Relaxed surfaces of TlCsSr2TiNb2O10 (Cc)

Miller indices refer to the conventional cell with roughly a = 5.6 Å, b = 32.1 Å, c = 5.6 Å, beta = 90.1°. A slab's termination, or an adsorbate's site, needn't be the most stable one. Unless it was free, the lattice is the bulk crystal's, which may come from another functional.

A (010) slab (2 Cs, 4 Nb, 20 O, 4 Sr, 2 Ti and 2 Tl atoms), relaxed in r2SCAN:
34
Lattice="5.6144 0 0 -0.1008 5.6251 0 0 0 29.8291" pbc="T T F"
Cs 3.947 5.523 8.152
Tl 1.265 2.753 8.564
O 4.473 2.676 9.065
O 1.112 5.194 9.069
O 2.977 0.964 10.858
Nb 4.141 2.647 10.882
Nb 1.277 5.458 10.889
O 2.6 3.765 10.956
O 0.142 1.261 11.161
O 5.442 4.056 11.313
O 4 2.443 12.988
Sr 1.352 2.667 13.027
O 1.538 5.374 12.982
Sr 4.097 5.477 13.024
O -0.065 3.951 14.747
O 0.025 1.129 14.823
Ti 4.15 2.682 14.911
Ti 1.292 5.494 14.918
O 2.782 3.942 15.006
O 2.793 1.138 15.082
O 4.396 2.561 16.847
Sr 1.34 2.665 16.805
O 1.142 5.255 16.841
Sr 4.109 5.48 16.802
O 2.686 1.243 18.517
O 2.899 4.073 18.668
O 5.458 0.952 18.874
Nb 4.135 2.646 18.94
Nb 1.284 5.46 18.947
O 0.119 3.777 18.971
O 3.97 2.382 20.76
O 1.616 5.489 20.764
Tl 4.021 5.565 21.265
Cs 1.19 2.711 21.677
